Relaxed surfaces of CdSnIn2P4 (I-42m)

Miller indices refer to the conventional cell with roughly a = 5.9 Å, c = 11.7 Å. A slab's termination, or an adsorbate's site, needn't be the most stable one. Unless it was free, the lattice is the bulk crystal's, which may come from another functional.

A (102) slab (5 Cd, 10 In, 20 P and 5 Sn atoms), relaxed in r2SCAN+rVV10:
40
Lattice="5.8972 0 0 0 16.5842 0 0 0 22.7134" pbc="T T F"
P 4.289 2.128 6.884
P 4.44 6.261 6.922
P 4.301 14.431 7.017
P 4.401 10.277 7.091
Cd 5.547 0.033 7.503
In 5.584 4.106 7.614
Sn 5.623 8.22 7.736
In 5.618 12.423 7.702
In 3.126 2.043 9.137
Cd 3.134 6.17 9.216
Sn 3.065 14.515 9.186
P 1.602 16.558 9.168
P 1.598 4.116 9.28
In 3.032 10.323 9.293
P 1.625 12.434 9.319
P 1.584 8.23 9.365
In 0.112 16.571 11.23
P 4.538 2.072 11.321
P 4.48 14.504 11.304
Sn 0.162 4.098 11.357
P 4.538 6.124 11.393
P 4.48 10.276 11.409
Cd 0.055 12.39 11.357
In 0.112 8.21 11.483
P 1.584 16.551 13.348
P 1.598 4.08 13.433
P 1.625 12.346 13.394
In 3.032 14.457 13.42
Cd 3.134 2.026 13.497
P 1.602 8.222 13.545
Sn 3.065 10.266 13.528
In 3.126 6.154 13.577
In 5.618 12.357 15.011
Sn 5.623 16.56 14.978
In 5.584 4.09 15.099
Cd 5.547 8.163 15.21
P 4.401 14.503 15.623
P 4.301 10.35 15.696
P 4.44 1.935 15.792
P 4.289 6.069 15.829

A (110) slab (3 Cd, 6 In, 12 P and 3 Sn atoms), relaxed in r2SCAN+rVV10 with the first 8 atoms held:
24
Lattice="7.1673 0 0 -2.3151 6.7831 0 0 0 24.8336" pbc="T T F"
Sn 0 0 11.36
P 0.019 2.515 11.36
Cd 2.426 3.392 11.36
P 2.478 5.953 11.36
In 3.584 0 13.445
In -1.158 3.392 13.445
P -1.137 5.941 13.416
P 3.604 2.549 13.474
P -0.069 2.685 6.978
P 2.289 5.981 6.978
Cd 6.845 0.231 7.594
Sn 2.098 3.626 7.633
P 3.64 2.524 9.234
In -1.12 3.384 9.214
In 1.288 6.75 9.214
P -1.125 5.932 9.319
P 0.059 2.511 15.521
P 2.495 5.916 15.521
Sn 2.419 3.397 15.556
Cd -2.218 6.714 15.677
In 3.211 0.145 17.19
In 5.752 3.697 17.19
P 3.485 2.634 17.707
P -1.261 6.029 18.004

A (211) slab (4 Cd, 8 In, 16 P and 4 Sn atoms), relaxed in r2SCAN+rVV10 with the first 12 atoms held:
32
Lattice="7.1673 0 0 -0.111 10.996 0 0 0 24.3192" pbc="T T F"
In 5.899 5.486 10.405
P 3.493 6.254 10.751
Cd 4.741 1.557 11.048
P 2.334 2.368 11.381
In 3.473 8.624 11.692
P 1.067 9.414 11.985
Sn 2.315 4.695 12.335
P 7.108 5.463 12.649
In 1.158 0.766 12.978
P 5.919 1.535 13.324
Cd 7.056 7.833 13.621
P 4.649 8.645 13.953
P 2.19 3.828 7.317
Sn 4.189 2.533 7.774
P 0.883 10.875 7.975
In 3.33 10.798 8.31
P 6.872 7.02 8.596
Cd 1.946 5.894 8.755
In 1.101 2.236 9.064
P 5.933 3.163 9.403
Sn 0.014 9.226 9.689
P 4.818 10.105 10.15
In 5.927 3.842 14.411
P 3.435 4.753 14.629
Sn 4.833 0.014 14.945
P 2.484 0.797 15.187
In 2.945 7.229 15.161
Cd 1.798 3.185 15.814
P 0.756 7.729 16.147
In 0.754 10.21 16.261
P 6.651 2.968 16.766
P 6.156 0.803 17.019

A (103) slab (8 Cd, 16 In, 32 P and 8 Sn atoms), relaxed in r2SCAN+rVV10:
64
Lattice="5.8972 0 0 0 21.1878 0 0 0 27.36" pbc="T T F"
P 4.418 5.226 7.341
Sn 5.212 2.836 7.626
P 4.1 9.361 8.177
P 2.443 14.885 8.155
P 1.492 19.482 8.21
In 5.477 7.249 8.404
In 2.852 17.377 8.685
Cd 2.731 0.383 8.974
P 1.51 2.695 8.951
Cd 5.282 11.392 9.087
P 4.094 13.78 9.265
In 2.898 4.813 9.362
In 0.309 15.194 9.774
P 1.506 6.896 9.965
P 4.804 17.309 10.245
Sn 2.856 9.009 10.325
Sn 0.224 19.415 10.384
P 4.6 0.234 10.723
P 1.388 11.054 10.784
In 0.083 2.368 11.087
P 4.416 4.389 11.422
In 2.984 13.01 11.443
Cd 5.826 6.468 11.966
P 1.517 14.971 11.99
Cd 3.14 16.968 12.214
P 4.325 8.534 12.372
P 1.635 19.044 12.462
In 3.151 21.056 12.823
In 0.016 10.471 12.886
P 1.61 1.92 13.069
Sn 2.974 3.99 13.438
P 4.466 12.499 13.434
P 1.517 6.002 13.926
Sn 0.026 14.51 13.922
P 4.559 16.581 14.291
In 2.965 8.03 14.474
In 0.202 18.633 14.537
P 4.584 20.644 14.898
P 1.376 9.966 14.988
Cd 0.191 1.532 15.146
P 4.466 3.529 15.37
Cd 2.877 12.032 15.394
In 0.035 5.491 15.917
P 1.467 14.111 15.938
In 3.031 16.132 16.272
P 4.337 7.446 16.576
P 1.651 18.266 16.637
Sn 5.805 9.492 17.035
Sn 3.172 20.274 16.976
P 1.856 1.191 17.115
P 4.455 11.604 17.395
In 3.257 3.306 17.586
In 5.847 13.687 17.998
P 1.145 4.721 18.095
Cd 2.334 7.109 18.273
P 4.459 15.805 18.409
Cd 5.68 18.117 18.386
In 5.801 1.123 18.675
In 2.528 11.251 18.956
P 4.44 20.206 19.15
P 5.392 3.615 19.205
P 1.151 9.14 19.183
Sn 2.264 15.665 19.734
P 1.47 13.275 20.019

A (312) slab (6 Cd, 12 In, 24 P and 6 Sn atoms), relaxed in r2SCAN+rVV10 with the first 16 atoms held:
48
Lattice="7.1673 0 0 -2.5372 15.9247 0 0 0 23.7266" pbc="T T F"
Cd 4.741 0.705 10.742
In 5.899 4.687 10.742
Sn -0.111 8.668 10.742
In 1.046 12.649 10.742
P 2.334 1.452 11.202
P 3.493 5.389 11.208
P 4.682 9.375 11.177
P -1.359 13.382 11.159
Sn 2.315 3.595 12.519
In 3.473 7.576 12.519
Cd 4.63 11.557 12.519
In -1.38 15.538 12.519
P 1.067 8.309 12.935
P 5.919 0.316 12.984
P -0.059 4.302 12.953
P 2.223 12.304 12.978
P 3.296 7.72 7.226
P 2.211 3.605 7.407
P 4.367 11.728 7.355
P -1.582 15.559 7.418
Sn 4.208 2.242 7.558
In 0.872 15.42 7.701
Cd -0.563 11.026 7.868
In 5.417 7.052 7.972
Cd 2.56 5.704 8.822
In 1.136 1.774 8.913
In 3.594 9.746 8.855
Sn 4.704 13.719 8.898
P 5.927 2.586 9.323
P 0.09 6.485 9.433
P 1.174 10.414 9.43
P 2.318 14.391 9.424
In 6.074 2.508 14.426
In 1.188 10.493 14.386
Sn 2.206 14.379 14.356
Cd -0.253 6.44 14.472
P 3.624 3.22 14.624
P -1.28 10.933 14.689
P 4.482 7.357 14.845
P -0.218 15.183 14.812
In -1.722 13.233 15.482
In 2.938 5.491 15.605
Cd 1.911 1.654 15.694
Sn 4.707 9.491 16.498
P 2.518 11.074 16.513
P 3.1 13.195 16.505
P 0.678 5.202 16.613
P 0.075 3.062 16.655

A (213) slab (10 Cd, 20 In, 40 P and 10 Sn atoms), relaxed in r2SCAN+rVV10 with the first 30 atoms held:
80
Lattice="13.1866 0 0 -2.6373 14.0899 0 0 0 25.2913" pbc="T T F"
P 3.269 6.747 10.734
P 1.951 13.792 10.734
Sn 1.319 5.183 11.009
Sn 0 12.228 11.009
P 5.943 3.6 11.254
P 4.624 10.645 11.254
In 3.956 2.031 11.555
In 2.637 9.076 11.555
P 8.599 0.452 11.84
P 7.28 7.497 11.84
Cd 5.275 5.924 12.1
Cd 3.956 12.969 12.1
P 9.881 4.371 12.39
P 8.562 11.416 12.39
In 7.912 2.772 12.646
In 6.593 9.817 12.646
P 12.5 1.183 12.916
P 11.181 8.228 12.916
Sn 9.231 6.664 13.191
Sn 7.912 13.709 13.191
P 0.668 5.081 13.436
P -0.65 12.126 13.436
In 11.868 3.512 13.737
In 10.549 10.557 13.737
P 3.324 1.933 14.022
P 2.005 8.978 14.022
Cd 1.319 0.36 14.282
Cd 0 7.405 14.282
P 4.606 5.852 14.572
P 3.288 12.897 14.572
P 4.978 4.581 7.217
P 3.646 11.655 7.217
P 7.474 1.43 7.814
P 6.061 8.535 7.821
In 10.621 6.586 7.853
P 7.356 12.283 8.327
Cd 3.205 3.471 8.419
Cd 1.853 10.573 8.381
In 4.6 6.688 8.571
In 3.277 13.757 8.567
P 11.374 2.028 8.749
P 10.063 9 8.657
Sn 6.747 3.603 8.789
Sn 5.464 10.785 8.827
P 8.645 5.292 8.862
In 9.451 0.5 9.284
In 7.939 7.746 9.365
P -1.74 12.986 9.427
P -0.655 6.01 9.644
Cd 9.294 11.691 9.817
Cd 10.743 4.077 9.995
In -0.16 1.037 10.328
P 1.849 2.804 10.311
P 0.569 9.864 10.307
In -1.474 8.288 10.441
In 2.606 4.192 14.909
In 1.285 11.245 15.04
P 7.035 2.447 15.24
P 5.964 9.649 15.181
Sn 3.874 8.169 15.443
In 6.689 4.89 15.491
In 5.449 12.079 15.477
Sn 4.844 0.845 15.667
P 8.609 6.546 15.699
P 7.492 13.577 15.75
Cd 9.359 1.913 16.015
Cd 8.262 9.097 16.069
P 11.476 3.237 16.292
P 10.346 10.456 16.319
In 9.959 12.924 16.445
In 10.821 5.596 16.525
P -0.731 7.384 16.829
P 1.225 0.568 16.881
P 2.299 4.142 17.419
In 1.524 6.489 17.437
P 0.544 13.913 17.429
P 1.48 10.408 17.484
P 2.83 8.67 17.736
Sn 0.237 2.727 18.125
Sn -0.985 9.628 18.119

A (103) slab (4 Cd, 8 In, 16 P and 4 Sn atoms), relaxed in r2SCAN+rVV10 with the first 12 atoms held:
32
Lattice="5.8972 0 0 -2.9486 10.5939 0 0 0 26.951" pbc="T T F"
In 0 2.349 11.246
P 4.403 4.371 11.671
Cd 0 6.415 12.057
P -1.495 8.46 12.444
In 0 10.481 12.869
P 1.495 1.942 13.271
Sn 2.949 3.953 13.68
P 1.495 5.964 14.089
In 2.949 8.019 14.491
P 1.454 10.04 14.916
Cd 0 1.491 15.302
P 4.403 3.536 15.689
P 4.343 5.119 7.463
Sn -0.737 2.753 7.765
P -1.694 9.214 8.195
In -0.367 7.09 8.458
Cd 2.658 0.523 9.054
P 1.418 2.762 9.132
In 2.926 4.769 9.578
P 1.545 6.85 10.063
Sn 2.998 8.893 10.371
P 4.456 0.281 10.834
In 0.138 5.392 16.203
P -1.346 7.555 16.497
Sn 0.035 9.655 16.969
P 1.67 1.146 17.261
In 3.019 3.319 17.842
Cd 2.87 7.984 18.235
P 0.947 4.731 18.528
In 5.574 1.066 18.786
P 1.249 9.529 19.2
P -0.708 3.48 19.416

A (305) slab (14 Cd, 28 In, 56 P and 14 Sn atoms), relaxed in r2SCAN+rVV10 with the first 42 atoms held:
112
Lattice="11.7945 0 0 -2.9486 22.8734 0 0 0 24.9005" pbc="T T F"
In 0 8.586 10.572
In 5.897 8.586 10.572
P 4.443 6.501 10.769
P 10.34 6.501 10.769
Sn 0 4.457 10.947
Sn 5.897 4.457 10.947
P 4.443 2.413 11.126
P 10.34 2.413 11.126
In 0 0.328 11.323
In 5.897 0.328 11.323
P 1.454 21.143 11.489
P 7.351 21.143 11.489
Cd 2.949 19.072 11.699
Cd 8.846 19.072 11.699
P 1.454 17.002 11.908
P 7.351 17.002 11.908
In 2.949 14.943 12.075
In 8.846 14.943 12.075
P 1.495 12.859 12.272
P 7.392 12.859 12.272
Sn 2.949 10.814 12.45
Sn 8.846 10.814 12.45
P 1.495 8.77 12.629
P 7.392 8.77 12.629
In 2.949 6.685 12.826
In 8.846 6.685 12.826
P 1.454 4.627 12.992
P 7.351 4.627 12.992
Cd 2.949 2.556 13.202
Cd 8.846 2.556 13.202
P 1.454 0.486 13.411
P 7.351 0.486 13.411
In 0 21.301 13.577
In 5.897 21.301 13.577
P -1.454 19.216 13.775
P 4.443 19.216 13.775
Sn 0 17.172 13.953
Sn 5.897 17.172 13.953
P -1.454 15.128 14.132
P 4.443 15.128 14.132
In 0 13.043 14.329
In 5.897 13.043 14.329
P 7.033 20.635 7.231
P 1.411 20.907 7.226
P 1.357 16.617 7.606
P 7.228 16.558 7.604
P 7.278 12.54 7.813
P 1.378 12.573 7.81
Cd 8.786 22.166 7.85
In 2.513 18.853 8.005
In 8.447 18.701 8.097
P 7.057 8.437 8.298
P 1.146 8.479 8.287
Sn 2.557 14.61 8.413
Sn 8.466 14.567 8.417
P 1.158 4.371 8.702
In 2.484 10.497 8.747
P 7.103 4.27 8.768
In 8.389 10.459 8.751
P 7.188 0.128 9.076
Cd 2.5 6.536 9.106
Cd 8.379 6.459 9.115
P 1.636 0.222 9.304
Sn 0.193 21.02 9.307
In 2.647 2.571 9.429
Sn 5.812 21.076 9.449
In 8.4 2.281 9.52
P 4.456 18.94 9.631
P -1.412 19.007 9.651
In -0.014 16.887 9.787
In 5.875 16.855 9.811
P -1.449 14.778 10.005
P 4.445 14.753 10.005
Cd 0.073 12.688 10.105
Cd 5.973 12.671 10.108
P 4.402 10.661 10.4
P 10.304 10.668 10.403
P 4.409 10.959 14.497
P 10.3 10.967 14.499
Cd 5.975 8.941 14.799
Cd 0.073 8.953 14.793
P 4.455 6.847 14.892
P 10.337 6.876 14.898
In 5.895 4.739 15.117
In -0.035 4.769 15.088
P 4.495 2.615 15.239
P 10.34 2.687 15.28
Sn 11.704 0.556 15.449
In 8.402 19.338 15.38
In 2.646 19.066 15.475
Sn 6.101 0.605 15.6
P 1.638 21.409 15.598
Cd 2.499 15.096 15.794
Cd 8.379 15.165 15.787
P 7.192 21.494 15.815
In 2.494 11.143 16.148
P 7.101 17.354 16.133
In 8.384 11.159 16.153
P 1.16 17.261 16.198
Sn 2.575 7.048 16.478
Sn 8.449 7.031 16.494
P 1.148 13.152 16.613
P 7.056 13.187 16.602
In 2.554 2.916 16.788
In 8.402 2.784 16.915
P 1.383 9.068 17.089
P 7.279 9.077 17.09
Cd -0.056 22.33 17.057
P 7.249 5.025 17.306
P 1.336 5.057 17.284
P 7.273 0.748 17.704
P 1.135 0.988 17.661

A (323) slab (7 Cd, 14 In, 28 P and 7 Sn atoms), relaxed in r2SCAN+rVV10 with the first 21 atoms held:
56
Lattice="10.9966 0 0 -4.5991 12.2291 0 0 0 24.7219" pbc="T T F"
P 0.908 9.422 10.568
Cd 0.072 7.007 10.748
P -3.03 10.718 10.907
In 7.152 8.312 11.125
P 4.027 11.997 11.312
Sn 3.235 9.618 11.502
P 4.71 1.112 11.713
In -0.682 10.924 11.879
P 0.835 2.415 12.076
Cd 0 0 12.256
P 7.894 3.711 12.414
In 7.08 1.306 12.632
P 3.955 4.991 12.819
Sn 3.163 2.611 13.009
P 0.038 6.334 13.22
In -0.754 3.917 13.386
P 7.161 7.638 13.584
Cd 6.325 5.223 13.763
P 3.223 8.934 13.922
In 2.408 6.528 14.14
P -0.717 10.213 14.327
P -1.406 10.233 7.042
P 5.735 11.434 7.273
P 6.465 0.471 7.546
P 2.393 1.736 8.165
In -1.891 8.207 8.208
In 0.727 10.768 8.389
Cd 5.087 9.466 8.455
Sn -3.066 11.702 8.471
P 9.486 2.964 8.557
In 8.674 0.568 8.757
P 5.562 4.29 8.79
Cd 4.796 1.846 8.997
P 1.548 5.625 9.247
In 0.845 3.22 9.52
Sn 7.765 4.149 9.852
P -2.353 6.628 9.962
In 3.834 5.447 10.195
P 4.724 7.959 10.336
Sn -1.571 7.805 14.578
In 5.637 9.179 14.876
Cd 1.686 10.629 14.886
P 6.138 11.68 14.856
P 7.328 0.634 15.186
In -2.437 11.811 15.176
P 3.013 1.943 15.561
In 5.457 2.031 15.869
P -0.728 3.305 15.93
Cd 1.676 3.983 16.387
P 6.272 4.323 16.388
In 8.648 5.048 16.631
Sn 9.478 0.86 16.714
P 2.429 6.336 16.772
Sn 4.871 6.264 16.843
P -2.445 7.524 17.088
P 6.436 8.161 17.244

A (116) slab (6 Cd, 12 In, 24 P and 6 Sn atoms), relaxed in r2SCAN+rVV10 with the first 16 atoms held:
48
Lattice="8.34 0 0 0 13.8014 0 0 0 23.6353" pbc="T T F"
Cd 0 4.924 10.713
Sn 4.17 4.924 10.713
In 2.085 11.825 10.713
In 6.255 11.825 10.713
P 0 7.452 11.132
P 2.056 0.533 11.161
P 6.284 0.533 11.161
P 4.17 7.4 11.157
Sn 0 1.145 12.474
Cd 4.17 1.145 12.474
In 2.085 8.045 12.474
In 6.255 8.045 12.474
P 0 3.62 12.918
P 4.17 3.672 12.894
P 2.114 10.555 12.923
P 6.226 10.555 12.923
P 8.316 1.483 7.327
P 2 8.319 7.378
P 6.308 8.321 7.413
P 4.17 1.243 7.541
Sn 3.271 12.748 7.485
In 2.783 5.989 7.571
In 5.594 5.972 7.619
Cd 0.216 12.902 7.8
In 6.294 1.736 8.835
In 2.012 1.836 8.825
Sn 8.336 8.568 8.824
Cd 4.135 8.764 8.824
P 2.091 4.335 9.411
P 6.245 4.283 9.42
P 4.188 11.271 9.364
P 8.333 11.06 9.457
In 6.22 4.081 14.287
In 2.134 4.241 14.304
Sn 4.233 10.978 14.309
Cd 8.305 11.138 14.289
P 6.177 6.61 14.648
P 4.147 13.471 14.658
P 1.963 6.854 14.824
P 8.336 13.757 14.792
In 2.207 0.949 15.574
In 6.105 0.891 15.598
Sn 8.094 7.827 15.589
Cd 4.168 7.781 15.67
P 3.055 3.106 16.513
P 5.29 3.071 16.526
P 7.271 9.989 16.535
P 5.084 9.968 16.567

A (305) slab (14 Cd, 28 In, 56 P and 14 Sn atoms), relaxed in r2SCAN+rVV10:
112
Lattice="5.8972 0 0 0 45.7468 0 0 0 24.9005" pbc="T T F"
P 1.585 20.919 7.286
P 4.181 43.475 7.304
P 1.45 16.604 7.67
P 4.332 39.394 7.701
P 1.489 12.602 7.844
P 4.41 35.429 7.852
Cd 0.027 45.025 7.926
In 2.607 18.846 8.075
P 4.273 31.335 8.147
P 1.316 8.505 8.15
In 5.574 41.512 8.153
Sn 2.664 14.631 8.504
Sn 5.606 37.42 8.519
P 1.289 4.301 8.629
P 4.315 27.103 8.617
In 2.628 10.531 8.716
In 5.572 33.347 8.724
P 4.381 22.962 8.915
Cd 5.541 29.303 8.939
Cd 2.596 6.511 8.953
Sn 0.106 21.041 9.206
P 1.725 0.213 9.365
In 5.61 25.095 9.402
In 2.8 2.585 9.501
Sn 3.081 43.825 9.579
P 4.571 18.957 9.666
In 0.068 16.868 9.836
P 1.572 41.795 9.755
In 3.008 39.686 9.93
Cd 0.173 12.699 10.122
P 4.537 14.766 10.12
P 1.552 37.615 10.146
Cd 3.118 35.554 10.157
In 0.165 8.595 10.412
P 4.53 10.661 10.384
In 3.107 31.435 10.395
P 1.58 33.518 10.382
P 4.537 6.525 10.614
P 1.595 29.376 10.602
Sn 3.047 27.317 10.742
Sn 0.126 4.515 10.866
P 1.642 25.239 11.031
P 4.626 2.404 11.141
In 3.051 23.077 11.07
In 0.111 0.253 11.441
P 1.496 21.102 11.397
P 4.475 43.982 11.645
Cd 3.031 19.059 11.698
Cd 0.078 41.897 11.875
P 1.551 16.959 11.961
P 4.453 39.837 12.023
In 3.062 14.899 12.216
P 1.569 12.833 12.312
P 4.517 35.707 12.327
In 0.086 37.792 12.269
Sn 3.09 10.814 12.45
Sn 0.142 33.688 12.45
P 1.569 8.796 12.588
In 0.086 29.583 12.632
P 4.517 31.669 12.573
In 3.062 6.729 12.685
P 1.551 4.67 12.939
P 4.453 27.538 12.878
Cd 0.078 25.478 13.025
Cd 3.031 2.57 13.203
P 4.475 23.393 13.256
P 1.496 0.527 13.503
In 0.111 21.376 13.459
P 4.626 19.224 13.759
In 3.051 44.298 13.83
P 1.642 42.136 13.869
Sn 0.126 17.114 14.034
Sn 3.047 40.059 14.158
P 4.537 15.104 14.286
P 1.595 38 14.298
P 4.53 10.968 14.517
In 0.165 13.034 14.489
P 1.58 33.857 14.519
In 3.107 35.941 14.505
Cd 3.118 31.822 14.744
P 4.537 6.863 14.781
Cd 0.173 8.93 14.778
P 1.552 29.761 14.755
In 3.008 27.69 14.971
In 0.068 4.761 15.064
P 1.572 25.58 15.145
P 4.571 2.672 15.235
Sn 3.081 23.551 15.321
In 2.8 19.043 15.4
P 1.725 21.415 15.536
In 5.61 42.281 15.498
Sn 0.106 0.587 15.694
Cd 2.596 15.118 15.948
Cd 5.541 38.073 15.961
P 4.381 44.413 15.986
In 2.628 11.098 16.185
In 5.572 34.028 16.177
P 1.289 17.328 16.271
P 4.315 40.273 16.284
Sn 2.664 6.998 16.396
Sn 5.606 29.956 16.381
In 5.574 25.863 16.748
In 2.607 2.783 16.826
P 1.316 13.123 16.75
P 4.273 36.041 16.754
Cd 0.027 22.35 16.974
P 4.41 31.947 17.048
P 1.489 9.026 17.057
P 1.45 5.025 17.23
P 4.332 27.982 17.199
P 1.585 0.709 17.615
P 4.181 23.901 17.597

A (114) slab (5 Cd, 10 In, 20 P and 5 Sn atoms), relaxed in r2SCAN+rVV10 with the first 16 atoms held:
40
Lattice="8.34 0 0 4.17 10.1753 0 0 0 25.1621" pbc="T T F"
P 2.056 2.51 10.805
P 6.284 2.51 10.805
In 6.255 10.136 10.798
In 10.425 10.136 10.798
Cd 4.17 3.34 11.992
Sn 8.34 3.34 11.992
P 4.17 5.902 11.968
P 8.34 5.855 12.001
In 6.255 6.718 13.187
In 10.425 6.718 13.187
P 6.284 9.268 13.194
P 10.396 9.268 13.194
P 4.17 2.437 14.39
P 8.34 2.484 14.357
Cd 4.17 10.097 14.381
Sn 8.34 10.097 14.381
P 8.34 2.739 6.843
Sn 8.34 10.078 7.199
Cd 8.34 0.612 7.946
P 4.17 2.26 7.944
P 6.218 6.03 8.193
P 10.462 6.03 8.193
In 1.906 3.525 8.365
In 6.433 3.525 8.365
Sn 4.17 6.536 9.502
Cd 8.34 6.608 9.509
P 8.34 9.241 9.619
P 4.17 9.113 9.716
In 2.023 3.316 15.616
In 6.317 3.316 15.616
P 6.131 5.863 15.611
P 10.549 5.863 15.611
Cd 8.34 6.784 16.33
P 4.17 8.934 16.731
P 8.34 9.358 16.852
Sn 4.17 6.376 17.238
In 1.884 0.254 17.394
In 6.456 0.254 17.394
P 1.116 2.558 17.985
P 7.224 2.558 17.985
